Relaxed structures from a DFT study of Nb on W's site at the 1/2⟨111⟩ edge dislocation in W (Im-3m)

They can include metastable forms and reference structures, such as a clean host or a free molecule. Learned potentials proposed many of the starting structures, and made any amorphous part.

The defect in the dipole's cell (NbW608), relaxed in PBEsol with the first 430 atoms held:
609
Lattice="39.8148 0 0 0.4843 31.2347 -2.5757 0 0 7.7272" pbc="T T T"
W 0.711 15.689 -1.291
W 3.355 15.82 -1.294
W 16.659 15.759 -1.286
W 6.01 15.929 -1.294
W 14.012 15.882 -1.284
W 8.679 15.984 -1.291
W 11.351 15.967 -1.287
W 27.293 19.743 -1.307
W 29.903 19.706 -1.28
W 32.508 19.807 -1.268
W 24.691 19.888 -1.308
W 22.074 20.048 -1.298
W 35.114 19.969 -1.275
W 37.748 20.111 -1.284
W 0.592 20.234 -1.29
W 19.429 20.182 -1.291
W 3.272 20.339 -1.292
W 16.762 20.297 -1.286
W 5.967 20.417 -1.292
W 11.377 20.444 -1.288
W 14.076 20.389 -1.286
W 8.672 20.455 -1.29
W 28.317 24.322 -1.302
W 25.301 24.433 -1.316
W 34.634 24.493 -1.264
W 22.467 24.559 -1.307
W 37.432 24.606 -1.277
W 0.388 24.712 -1.285
W 19.688 24.675 -1.297
W 3.152 24.807 -1.289
W 16.925 24.777 -1.291
W 5.909 24.88 -1.291
W 8.663 24.918 -1.29
W 11.415 24.911 -1.289
W 14.168 24.861 -1.289
W 28.538 28.661 -1.29
W 31.413 28.692 -1.287
W 25.661 28.755 -1.287
W 34.294 28.822 -1.287
W 22.781 28.905 -1.29
W 19.92 29.047 -1.291
W 37.164 28.962 -1.287
W 40.011 29.091 -1.287
W 3.028 29.21 -1.289
W 17.08 29.177 -1.29
W 5.849 29.31 -1.29
W 14.257 29.289 -1.29
W 8.653 29.368 -1.291
W 11.45 29.361 -1.29
W 31.744 24.36 -1.244
W 5.374 9.097 -0.057
W 7.901 9.272 -0.063
W 26.541 22.045 -0.076
W 0.574 0.068 -0.001
W 17.627 0.074 -0.002
W 3.426 0.197 -0.001
W 14.772 0.211 -0.003
W 6.273 0.311 -0.003
W 11.928 0.324 0
W 9.102 0.365 -0.002
W 37.372 4.295 -0.003
W 0.37 4.408 -0.006
W 3.21 4.536 -0.01
W 14.991 4.553 0.006
W 6.105 4.687 -0.01
W 12.079 4.715 -0.001
W 9.093 4.819 0
W 37.193 8.722 -0.002
W 39.901 8.827 -0.008
W 2.76 8.949 -0.023
W 10.375 9.293 0.041
W 37.052 13.234 0.002
W 39.701 13.363 0
W 2.523 13.502 -0.004
W 5.157 13.643 -0.005
W 7.801 13.742 -0.004
W 13.098 13.666 0.002
W 10.452 13.753 0
W 31.679 17.526 0.002
W 34.318 17.644 0.003
W 36.952 17.787 0.001
W 18.472 17.949 0.001
W 39.592 17.923 -0.003
W 2.43 18.047 -0.005
W 5.097 18.148 -0.005
W 15.82 18.071 0.002
W 7.779 18.21 -0.003
W 10.468 18.217 0
W 13.151 18.166 0.002
W 29.042 21.943 -0.008
W 23.981 22.227 -0.038
W 34.084 22.199 0.041
W 36.724 22.337 0.015
W 21.334 22.366 -0.014
W 18.644 22.481 -0.005
W 39.41 22.452 0.003
W 2.308 22.552 -0.002
W 5.031 22.632 -0.004
W 15.933 22.578 -0.001
W 7.758 22.681 -0.003
W 10.486 22.687 -0.001
W 13.212 22.651 0
W 27.516 26.477 0.012
W 30.499 26.459 -0.01
W 24.566 26.638 -0.007
W 33.462 26.607 0.008
W 21.699 26.785 -0.009
W 36.336 26.751 0.008
W 18.875 26.91 -0.005
W 39.164 26.873 0.003
W 2.158 26.983 0
W 16.072 27.02 -0.002
W 4.952 27.076 -0.002
W 7.733 27.134 -0.003
W 10.508 27.145 -0.002
W 13.285 27.104 -0.001
W 33.269 30.965 0
W 36.119 31.087 -0.002
W 38.972 31.217 -0.001
W 12.895 9.13 0.063
W 31.534 22.019 0.076
W 7.845 6.914 1.249
W 36.509 2.071 1.286
W 39.346 2.193 1.285
W 2.385 2.325 1.284
W 13.895 2.44 1.286
W 5.261 2.468 1.286
W 8.141 2.579 1.282
W 11.014 2.568 1.288
W 36.365 6.465 1.286
W 39.13 6.564 1.281
W 2.091 6.674 1.271
W 4.908 6.789 1.259
W 14.248 6.765 1.31
W 11.331 6.902 1.325
W 36.219 10.936 1.29
W 38.894 11.047 1.287
W 1.731 11.175 1.279
W 4.355 11.326 1.27
W 14.775 11.3 1.302
W 6.958 11.479 1.267
W 9.565 11.543 1.288
W 12.173 11.461 1.306
W 36.124 15.464 1.291
W 38.766 15.598 1.287
W 1.592 15.734 1.284
W 14.896 15.844 1.292
W 4.239 15.86 1.281
W 12.24 15.945 1.29
W 6.899 15.955 1.283
W 9.57 15.986 1.287
W 28.16 19.714 1.275
W 30.771 19.728 1.302
W 25.556 19.831 1.266
W 33.374 19.86 1.307
W 22.949 19.998 1.275
W 35.988 20.02 1.298
W 20.313 20.139 1.283
W 38.631 20.154 1.289
W 1.483 20.271 1.284
W 17.653 20.261 1.288
W 4.169 20.369 1.283
W 6.868 20.435 1.285
W 12.278 20.431 1.289
W 14.973 20.361 1.29
W 9.574 20.457 1.287
W 29.625 24.324 1.299
W 26.275 24.381 1.25
W 32.724 24.407 1.321
W 23.402 24.52 1.266
W 35.573 24.531 1.308
W 20.612 24.637 1.277
W 38.357 24.643 1.295
W 1.309 24.746 1.289
W 17.845 24.745 1.283
W 4.072 24.835 1.286
W 15.086 24.836 1.286
W 6.828 24.898 1.285
W 9.58 24.921 1.286
W 12.332 24.899 1.287
W 26.622 28.713 1.289
W 29.496 28.659 1.29
W 32.372 28.73 1.287
W 23.739 28.855 1.287
W 35.253 28.87 1.289
W 20.871 29.001 1.285
W 38.115 29.006 1.289
W 1.141 29.131 1.288
W 18.025 29.135 1.285
W 3.97 29.246 1.286
W 6.786 29.336 1.285
W 12.383 29.343 1.285
W 15.196 29.255 1.286
W 9.586 29.374 1.285
W 3.644 8.994 2.544
W 6.228 9.16 2.504
W 8.746 9.3 2.54
W 27.375 21.99 2.507
W 24.843 22.174 2.525
W 18.579 0.028 2.575
W 1.525 0.112 2.575
W 4.377 0.238 2.574
W 15.724 0.166 2.573
W 7.218 0.338 2.571
W 12.874 0.291 2.574
W 10.042 0.362 2.574
W 35.505 4.226 2.575
W 38.308 4.331 2.572
W 1.313 4.449 2.568
W 4.167 4.583 2.566
W 7.089 4.737 2.574
W 13.058 4.661 2.581
W 10.076 4.81 2.566
W 38.098 8.755 2.572
W 0.982 8.865 2.564
W 13.754 9.07 2.625
W 11.222 9.255 2.642
W 37.936 13.276 2.577
W 0.766 13.408 2.574
W 3.401 13.55 2.571
W 13.976 13.623 2.578
W 6.037 13.683 2.571
W 11.336 13.732 2.577
W 8.685 13.758 2.573
W 32.56 17.559 2.578
W 35.196 17.692 2.578
W 37.831 17.834 2.575
W 19.353 17.905 2.576
W 0.66 17.966 2.572
W 16.705 18.033 2.577
W 3.317 18.084 2.57
W 14.043 18.138 2.578
W 5.99 18.174 2.571
W 8.675 18.219 2.573
W 11.364 18.205 2.576
W 29.852 21.943 2.608
W 32.369 22.081 2.645
W 34.953 22.248 2.605
W 22.222 22.323 2.556
W 19.544 22.444 2.569
W 37.614 22.377 2.585
W 0.498 22.487 2.577
W 16.838 22.548 2.574
W 3.215 22.581 2.572
W 14.12 22.63 2.576
W 5.939 22.653 2.572
W 8.667 22.688 2.573
W 11.395 22.68 2.575
W 28.518 26.434 2.583
W 31.505 26.505 2.575
W 25.536 26.583 2.568
W 22.649 26.739 2.566
W 34.427 26.659 2.583
W 37.282 26.793 2.581
W 19.814 26.871 2.57
W 40.102 26.911 2.577
W 3.09 27.016 2.574
W 17.005 26.986 2.572
W 5.88 27.1 2.573
W 8.658 27.144 2.573
W 11.433 27.137 2.574
W 14.212 27.08 2.574
W 34.218 31.004 2.575
W 37.07 31.13 2.574
W 3.022 6.712 3.841
W 5.87 6.835 3.829
W 5.223 11.382 3.842
W 7.826 11.514 3.846
W 26.424 19.783 3.842
W 23.821 19.945 3.847
W 27.263 24.342 3.824
W 24.346 24.479 3.839
W 21.538 24.598 3.849
W 34.625 1.996 3.863
W 37.454 2.111 3.861
W 0.48 2.236 3.86
W 3.342 2.372 3.86
W 14.856 2.39 3.862
W 6.223 2.512 3.862
W 11.973 2.532 3.86
W 9.099 2.584 3.859
W 37.286 6.497 3.86
W 0.238 6.599 3.854
W 8.96 6.919 3.85
W 12.319 6.864 3.899
W 37.113 10.971 3.865
W 39.78 11.088 3.86
W 2.609 11.222 3.852
W 13.041 11.413 3.883
W 10.437 11.53 3.874
W 34.358 15.382 3.868
W 37.005 15.508 3.865
W 39.646 15.643 3.862
W 2.473 15.778 3.858
W 15.778 15.802 3.867
W 5.124 15.897 3.857
W 13.127 15.916 3.867
W 7.788 15.974 3.86
W 10.46 15.981 3.864
W 29.031 19.7 3.86
W 31.639 19.763 3.882
W 34.242 19.916 3.879
W 21.195 20.095 3.856
W 36.866 20.067 3.87
W 18.542 20.222 3.863
W 39.518 20.195 3.863
W 2.377 20.306 3.859
W 15.868 20.331 3.865
W 5.068 20.395 3.859
W 7.77 20.447 3.861
W 13.178 20.412 3.865
W 10.476 20.453 3.863
W 30.748 24.329 3.899
W 33.686 24.453 3.89
W 36.505 24.568 3.879
W 18.767 24.71 3.857
W 39.28 24.678 3.868
W 2.231 24.778 3.863
W 16.005 24.808 3.861
W 4.99 24.859 3.861
W 7.746 24.911 3.861
W 10.498 24.919 3.862
W 13.25 24.882 3.862
W 27.58 28.676 3.862
W 30.454 28.664 3.868
W 24.7 28.804 3.863
W 33.333 28.774 3.864
W 36.209 28.917 3.865
W 21.824 28.954 3.861
W 39.063 29.049 3.864
W 18.971 29.092 3.86
W 2.086 29.171 3.863
W 16.137 29.217 3.861
W 4.91 29.28 3.861
W 13.319 29.319 3.861
W 7.72 29.356 3.861
W 10.518 29.371 3.861
W 16.676 0.12 5.149
W 5.325 0.277 5.149
W 13.822 0.253 5.149
W 8.161 0.356 5.148
W 36.438 4.259 5.149
W 39.246 4.369 5.146
W 2.259 4.491 5.142
W 5.133 4.634 5.141
W 11.078 4.768 5.137
W 39.001 8.79 5.146
W 1.873 8.905 5.135
W 4.513 9.043 5.108
W 7.064 9.223 5.073
W 1.645 13.455 5.149
W 4.278 13.598 5.146
W 6.918 13.717 5.147
W 38.711 17.879 5.149
W 1.544 18.008 5.147
W 4.206 18.118 5.146
W 6.884 18.195 5.147
W 28.222 21.951 5.107
W 25.703 22.115 5.086
W 23.107 22.277 5.124
W 20.442 22.406 5.141
W 17.742 22.515 5.148
W 4.122 22.608 5.147
W 6.848 22.669 5.148
W 29.501 26.424 5.149
W 23.604 26.691 5.143
W 20.755 26.829 5.144
W 17.939 26.949 5.147
W 6.806 27.119 5.148
W 9.583 27.148 5.149
W 15.141 27.052 5.149
W 39.438 0.025 5.15
W 2.475 0.155 5.151
W 10.984 0.347 5.151
W 14.028 4.606 5.156
W 8.095 4.783 5.159
W 12.057 9.2 5.225
W 9.556 9.3 5.156
W 36.167 13.195 5.154
W 38.819 13.319 5.152
W 14.854 13.577 5.154
W 12.218 13.703 5.154
W 9.568 13.762 5.15
W 33.439 17.599 5.154
W 36.074 17.739 5.153
W 17.589 17.992 5.153
W 14.932 18.106 5.154
W 9.572 18.221 5.15
W 12.259 18.189 5.153
W 30.696 21.97 5.212
W 33.223 22.145 5.207
W 35.836 22.293 5.172
W 38.511 22.415 5.157
W 1.403 22.52 5.151
W 15.027 22.606 5.151
W 9.577 22.69 5.15
W 12.304 22.668 5.151
W 26.515 26.529 5.15
W 32.489 26.555 5.159
W 35.384 26.706 5.16
W 38.225 26.834 5.155
W 1.223 26.947 5.152
W 4.022 27.047 5.15
W 12.358 27.123 5.15
W 32.322 30.931 5.152
W 35.168 31.045 5.15
W 38.021 31.173 5.15
W 35.567 2.032 6.438
W 38.399 2.151 6.436
W 1.431 2.28 6.436
W 15.814 2.339 6.439
W 4.301 2.42 6.437
W 12.933 2.49 6.436
W 7.182 2.55 6.436
W 10.057 2.582 6.439
W 38.208 6.53 6.435
W 1.163 6.636 6.426
W 3.961 6.749 6.413
W 6.849 6.882 6.393
W 38.005 11.008 6.439
W 0.849 11.131 6.433
W 3.483 11.273 6.424
W 6.089 11.435 6.417
W 8.694 11.537 6.429
W 35.241 15.422 6.443
W 37.886 15.553 6.44
W 13.293 6.811 6.466
W 10.273 6.922 6.451
W 13.906 11.357 6.457
W 11.304 11.501 6.455
W 19.298 15.623 -1.289
W 26.24 4.117 0
W 29.015 4.092 0.001
W 31.791 4.122 0.001
W 23.454 4.192 -0.002
W 34.574 4.195 -0.001
W 20.655 4.294 0.001
W 17.839 4.415 0.005
W 23.566 8.638 0.006
W 26.298 8.575 0.007
W 29.024 8.553 -0.003
W 31.749 8.574 0
W 34.474 8.634 0.001
W 20.852 8.729 0.005
W 18.154 8.838 0.008
W 15.489 8.968 0.026
W 29.026 13.026 0.001
W 31.714 13.049 0.002
W 23.664 13.137 -0.006
W 26.34 13.059 -0.002
W 34.39 13.124 0.003
W 21.006 13.253 -0.004
W 18.363 13.385 -0.001
W 15.731 13.528 0.002
W 26.379 17.541 -0.004
W 29.028 17.482 -0.001
W 23.743 17.668 -0.005
W 21.111 17.814 -0.002
W 27.611 30.896 -0.001
W 30.435 30.885 0.001
W 24.773 30.991 0
W 21.919 31.123 0
W 25.276 1.925 1.288
W 28.079 1.87 1.288
W 30.876 1.886 1.288
W 22.457 2.025 1.288
W 33.685 1.962 1.288
W 19.622 2.151 1.288
W 16.77 2.29 1.288
W 28.103 6.322 1.286
W 30.852 6.332 1.287
W 22.586 6.433 1.29
W 25.346 6.358 1.287
W 33.606 6.383 1.288
W 19.827 6.533 1.293
W 17.057 6.646 1.301
W 25.418 10.835 1.284
W 28.124 10.793 1.285
W 30.828 10.797 1.288
W 33.529 10.848 1.29
W 22.724 10.916 1.286
W 20.052 11.023 1.288
W 17.4 11.15 1.293
W 25.469 15.328 1.282
W 28.137 15.264 1.286
W 30.809 15.27 1.29
W 33.473 15.346 1.292
W 22.817 15.444 1.282
W 20.177 15.577 1.285
W 17.539 15.714 1.289
W 27.163 4.107 2.576
W 29.939 4.098 2.576
W 32.716 4.143 2.576
W 24.382 4.161 2.574
W 21.588 4.255 2.575
W 18.779 4.372 2.579
W 15.945 4.505 2.583
W 24.47 8.614 2.565
W 27.204 8.563 2.566
W 29.931 8.556 2.572
W 32.657 8.59 2.577
W 21.754 8.696 2.577
W 35.382 8.661 2.576
W 19.05 8.8 2.582
W 16.375 8.922 2.593
W 27.232 13.038 2.575
W 29.922 13.025 2.577
W 24.551 13.109 2.57
W 32.607 13.069 2.578
W 21.889 13.215 2.57
W 35.279 13.158 2.579
W 19.242 13.341 2.573
W 16.608 13.479 2.577
W 27.261 17.511 2.572
W 29.912 17.485 2.576
W 24.62 17.621 2.571
W 21.989 17.766 2.573
W 28.553 30.88 2.576
W 31.378 30.904 2.578
W 25.721 30.952 2.575
W 22.871 31.077 2.576
W 20.016 31.216 2.575
W 26.212 1.9 3.864
W 29.01 1.869 3.864
W 31.81 1.906 3.864
W 23.398 1.988 3.863
W 20.568 2.108 3.865
W 17.723 2.243 3.864
W 26.268 6.334 3.856
W 29.019 6.321 3.862
W 31.769 6.345 3.864
W 23.505 6.402 3.862
W 34.525 6.407 3.863
W 20.746 6.496 3.866
W 17.983 6.607 3.873
W 15.192 6.724 3.884
W 26.321 10.823 3.855
W 29.024 10.788 3.861
W 31.728 10.809 3.865
W 23.619 10.888 3.858
W 34.427 10.874 3.866
W 20.94 10.987 3.861
W 18.282 11.105 3.867
W 15.648 11.247 3.875
W 26.356 15.3 3.859
W 29.027 15.257 3.862
W 31.698 15.289 3.867
W 23.7 15.402 3.857
W 21.056 15.532 3.86
W 18.418 15.668 3.864
Nb 25.384 8.592 5.15
W 28.123 8.556 5.15
W 25.445 13.082 5.148
W 22.774 13.177 5.146
W 20.124 13.296 5.148
W 28.144 17.491 5.149
W 25.499 17.578 5.147
W 22.865 17.717 5.147
W 26.667 30.919 5.15
W 25.311 4.136 5.151
W 28.091 4.095 5.152
W 30.864 4.107 5.152
W 22.521 4.221 5.15
W 33.644 4.167 5.151
W 19.718 4.332 5.154
W 16.895 4.459 5.158
W 30.837 8.562 5.151
W 33.567 8.611 5.153
W 22.65 8.666 5.151
W 36.288 8.691 5.151
W 19.953 8.763 5.156
W 17.261 8.878 5.164
W 14.616 9.017 5.188
W 28.13 13.03 5.151
W 30.818 13.034 5.153
W 33.5 13.094 5.154
W 17.485 13.431 5.151
W 30.796 17.5 5.153
W 20.233 17.86 5.151
W 29.494 30.877 5.152
W 23.823 31.033 5.152
W 20.967 31.169 5.151
W 27.146 1.881 6.44
W 29.944 1.873 6.44
W 32.747 1.932 6.439
W 24.338 1.955 6.439
W 21.514 2.067 6.44
W 18.674 2.196 6.44
W 27.186 6.327 6.44
W 29.937 6.322 6.44
W 24.423 6.372 6.445
W 32.687 6.362 6.439
W 35.445 6.435 6.438
W 21.668 6.465 6.442
W 18.906 6.569 6.447
W 27.223 10.804 6.439
W 29.927 10.792 6.44
W 32.629 10.826 6.441
W 21.832 10.948 6.437
W 24.516 10.866 6.442
W 35.324 10.904 6.442
W 19.166 11.063 6.44
W 16.522 11.196 6.448
W 27.246 15.278 6.436
W 29.918 15.26 6.44
W 32.586 15.314 6.443
W 24.584 15.363 6.433
W 21.937 15.486 6.435
W 16.128 6.685 6.456

The defect in the perfect supercell (NbW215), relaxed in PBEsol with the first 40 atoms held:
216
Lattice="21.8559 0 0 10.9279 20.0759 3.8636 0 0 7.7272" pbc="T T T"
W 13.66 0 0
W 14.571 0 2.576
W 14.571 8.923 2.576
W 9.107 13.384 2.576
W 11.839 13.384 2.576
W 14.571 13.384 2.576
W 17.303 13.384 2.576
W 13.66 2.231 3.864
W 13.66 6.692 3.864
W 13.66 11.153 3.864
W 21.856 15.615 3.864
W 24.588 15.615 3.864
W 27.32 15.615 3.864
W 12.749 0 5.152
W 12.749 8.923 5.152
W 10.017 13.384 5.152
W 12.749 13.384 5.152
W 15.481 13.384 5.152
W 18.213 13.384 5.152
W 23.677 17.845 5.152
W 26.409 17.845 5.152
W 11.839 11.153 6.439
W 14.571 11.153 6.439
W 20.035 15.615 6.439
W 22.767 15.615 6.439
W 25.499 15.615 6.439
W 28.231 15.615 6.439
W 13.66 8.923 7.727
W 10.928 13.384 7.727
W 13.66 13.384 7.727
W 16.392 13.384 7.727
W 24.588 17.845 7.727
W 12.749 11.153 9.015
W 15.481 11.153 9.015
W 20.945 15.615 9.015
W 23.677 15.615 9.015
W 26.409 15.615 9.015
W 29.141 15.615 9.015
W 22.767 17.845 10.303
W 25.499 17.845 10.303
W 8.197 -0.001 0.001
W 10.929 0 0
W 16.391 0 0.001
W 19.123 -0.001 0.001
W 1.818 2.22 1.296
W 4.559 2.225 1.291
W 7.29 2.227 1.289
W 10.018 2.231 1.288
W 12.75 2.23 1.288
W 15.481 2.231 1.289
W 18.212 2.23 1.289
W 20.943 2.229 1.291
W 4.559 6.698 1.291
W 7.289 6.695 1.289
W 10.018 6.692 1.288
W 12.75 6.692 1.288
W 15.481 6.692 1.289
W 18.213 6.693 1.289
W 20.943 6.694 1.29
W 23.673 6.703 1.295
W 0.911 0.001 2.575
W 9.108 -0.001 2.576
W 11.839 0 2.576
W 17.302 0 2.576
W 20.034 -0.001 2.576
W 3.65 4.462 2.587
W 6.38 4.461 2.575
W 9.109 4.462 2.575
W 11.839 4.461 2.576
W 14.57 4.461 2.576
W 17.302 4.462 2.577
W 20.032 4.462 2.58
W 22.764 4.462 2.585
W 6.377 8.926 2.578
W 9.108 8.924 2.576
W 11.839 8.923 2.576
W 17.302 8.923 2.576
W 20.034 8.925 2.576
W 22.767 8.923 2.575
W 25.501 8.926 2.578
W 20.035 13.385 2.576
W 22.767 13.385 2.576
W 25.499 13.385 2.576
W 28.231 13.385 2.576
W 2.732 2.227 3.865
W 5.469 2.228 3.863
W 8.198 2.23 3.864
W 10.929 2.231 3.864
W 16.391 2.231 3.865
W 19.122 2.23 3.865
W 21.852 2.228 3.867
W 5.469 6.695 3.863
W 8.199 6.693 3.864
W 10.929 6.692 3.864
W 16.391 6.692 3.865
W 19.122 6.693 3.865
W 21.852 6.696 3.866
W 24.588 6.696 3.865
W 8.197 11.155 3.864
W 10.929 11.154 3.864
W 16.391 11.154 3.864
W 19.123 11.155 3.864
W 21.855 11.156 3.864
W 24.588 11.154 3.864
W 27.321 11.155 3.864
W 10.928 15.614 3.864
W 13.66 15.614 3.864
W 16.392 15.614 3.864
W 19.124 15.614 3.864
W 30.052 15.615 3.864
W 10.926 20.073 3.863
W 13.66 20.073 3.865
W 16.395 20.073 3.866
W 4.557 4.461 5.145
W 7.289 4.462 5.149
W 23.671 4.462 5.144
W 4.554 0 5.154
W 7.287 -0.001 5.153
W 10.018 -0.001 5.152
W 15.481 0 5.152
W 18.212 -0.001 5.152
W 10.018 4.461 5.152
W 12.75 4.462 5.152
W 15.481 4.461 5.152
W 18.212 4.462 5.153
W 20.941 4.462 5.155
W 7.287 8.924 5.153
W 10.018 8.923 5.152
W 15.481 8.923 5.152
W 18.212 8.924 5.152
W 20.943 8.926 5.151
W 23.675 8.927 5.151
W 26.41 8.922 5.154
W 7.286 13.385 5.152
W 20.945 13.385 5.152
W 23.678 13.385 5.152
W 26.409 13.385 5.152
W 10.017 17.845 5.152
W 12.75 17.844 5.152
W 15.482 17.844 5.152
W 18.215 17.844 5.152
W 20.946 17.845 5.152
W 29.141 17.845 5.152
W 3.647 2.22 6.434
W 6.378 2.229 6.439
W 9.108 2.23 6.439
W 11.839 2.231 6.44
W 14.57 2.231 6.44
W 17.302 2.231 6.441
W 20.031 2.228 6.44
W 22.762 2.225 6.439
W 3.647 6.703 6.434
W 6.378 6.694 6.439
W 9.108 6.693 6.439
W 11.839 6.692 6.439
W 14.57 6.692 6.44
W 17.302 6.692 6.441
W 20.031 6.696 6.44
W 22.762 6.698 6.439
W 6.375 11.154 6.44
W 9.107 11.154 6.44
W 17.302 11.154 6.44
W 20.034 11.155 6.44
W 22.766 11.155 6.439
W 25.499 11.155 6.44
W 9.107 15.614 6.439
W 11.839 15.614 6.44
W 14.57 15.614 6.44
W 17.303 15.614 6.44
W 14.573 20.073 6.442
W 17.305 20.073 6.442
Nb 2.733 4.462 7.729
W 5.479 4.462 7.728
W 8.196 4.462 7.727
W 10.93 4.461 7.728
W 13.66 4.461 7.728
W 16.391 4.462 7.728
W 19.125 4.462 7.73
W 21.842 4.462 7.729
W 5.467 8.926 7.729
W 8.197 8.924 7.728
W 10.929 8.923 7.728
W 16.392 8.923 7.728
W 19.123 8.924 7.728
W 21.854 8.926 7.726
W 24.588 8.927 7.728
W 8.196 13.384 7.728
W 19.124 13.385 7.727
W 21.856 13.385 7.727
W 24.588 13.385 7.727
W 27.32 13.385 7.727
W 10.928 17.844 7.728
W 13.66 17.845 7.728
W 16.393 17.843 7.728
W 19.125 17.844 7.728
W 21.857 17.845 7.727
W 27.319 17.845 7.727
W 30.051 17.845 7.727
W 7.287 11.155 9.016
W 10.018 11.154 9.015
W 18.213 11.154 9.015
W 20.945 11.155 9.016
W 23.677 11.155 9.015
W 26.41 11.155 9.016
W 10.017 15.614 9.015
W 12.75 15.614 9.015
W 15.481 15.614 9.015
W 18.213 15.614 9.016
W 12.748 20.073 9.015
W 31.871 20.073 9.014
W 11.838 17.844 10.303
W 14.571 17.844 10.304
W 17.303 17.845 10.303
W 20.035 17.845 10.303
W 28.23 17.845 10.303
W 30.962 17.844 10.303
